Relaxed point defects in Ti8GaC4 (I4/m)

Each is one defect in a periodic cell, named by the atoms that it adds and removes. Nearby atoms may have rearranged, and its site needn't be the most stable one. Unless it was free, the lattice is the bulk crystal's, which may come from another functional.

One interstitial Br atom (BrC20Ga5Ti40), relaxed in r2SCAN with the lattice free:
66
Lattice="-0.0369 10.584 0.0001 -5.3765 -5.2735 -7.7995 -5.3766 -5.2736 7.7993" pbc="T T T"
C -7.062 -1.908 -4.66
Ti -4.992 -1.734 -4.697
Ti -5.88 1.747 -4.673
C -3.79 1.88 -4.658
Ga -5.428 5.272 -4.698
Ti -7.428 -6.813 -3.102
Ti -7.033 -3.341 -3.102
C -3.648 -1.763 -3.102
Ti -7.046 -0.442 -3.102
Ti -3.918 0.424 -3.102
C -7.285 1.683 -3.102
Ti -3.823 3.328 -3.102
Ti -3.41 6.766 -3.102
C -8.878 -6.896 -1.541
Ti -9.163 -4.844 -1.524
Ti -9.138 -2.036 -1.515
C -7.062 -1.908 -1.545
Ti -4.992 -1.734 -1.508
Ti -2.156 -1.654 -1.509
Ti -8.692 1.64 -1.495
Ti -5.88 1.747 -1.531
C -3.79 1.88 -1.546
Ti -1.708 2.03 -1.5
Ti -1.697 4.83 -1.543
Ga -5.429 5.272 -1.507
C -1.971 6.885 -1.548
Ti -10.347 -6.992 0.011
Ti -7.448 -6.807 0.045
C -9.143 -3.425 0.04
Ti -7.027 -3.33 0.034
C -3.548 -1.666 0.029
Ti -7.078 -0.432 0.006
Ti -3.823 0.429 0.025
C -7.296 1.669 0.043
Ti -3.814 3.303 0.025
C -1.703 3.419 0.042
Ti -3.389 6.813 0.031
Ti -0.503 6.998 -0.001
Ga -10.702 -0.013 0.064
Ti -2.072 -1.534 1.55
Ga -5.326 5.26 1.531
C -8.924 -6.94 1.566
Ti -9.2 -4.845 1.57
Ti -9.19 -1.97 1.57
C -7.08 -1.855 1.554
Ti -4.97 -1.718 1.584
Ti -8.766 1.54 1.565
Ti -5.879 1.724 1.597
C -3.766 1.848 1.555
Ti -1.651 1.943 1.561
Ti -1.702 4.842 1.589
C -1.919 6.943 1.552
Ti -7.533 -6.928 3.104
Ti -7.084 -3.243 3.095
C -3.502 -1.623 3.136
Ti -7.074 -0.443 3.138
Ti -3.786 0.43 3.119
C -7.348 1.612 3.143
Ti -3.762 3.238 3.111
Ti -3.316 6.914 3.09
Br -6.814 -5.136 4.697
C -7.076 -1.877 4.697
Ti -4.942 -1.698 4.697
Ti -5.871 1.669 4.697
C -3.749 1.826 4.697
Ga -4.34 5.21 4.697
